Relaxed structures: Au5Sn with Cu on 10 of 20 Au sites and In on 2 of 4 Sn sites

The cell and atoms relaxed within their starting symmetry. The learned potential PET-MAD chose the sites of any additives.

The crystal (Au10Cu10In2Sn2), relaxed in r2SCAN:
24
Lattice="7.1163 0.1569 0.114 0.841 7.2056 0.0671 3.3884 3.09 7.4624" pbc="T T T"
In 0.42 3.489 0.033
Au 2.803 4.99 0.116
In 4.484 7.241 0.136
Cu 6.083 1.324 0.191
Cu 4.995 3.693 1.284
Cu 1.869 7.24 1.292
Au 2.601 2.303 1.423
Au 6.664 6.026 1.408
Cu 1.558 4.601 2.536
Au 6.982 2.4 2.598
Au 3.95 5.911 2.643
Cu 5.537 8.241 2.562
Cu 3.01 8.179 3.734
Sn 3.818 3.282 3.763
Cu 6.193 4.676 3.808
Sn 7.734 6.997 3.85
Au 8.336 3.442 4.96
Cu 2.719 5.588 5.026
Au 5.106 7.068 4.989
Cu 6.696 9.292 5.14
Au 4.78 4.283 6.227
Au 8.931 8.084 6.24
Cu 4.135 9.302 6.33
Au 7.416 5.695 6.415
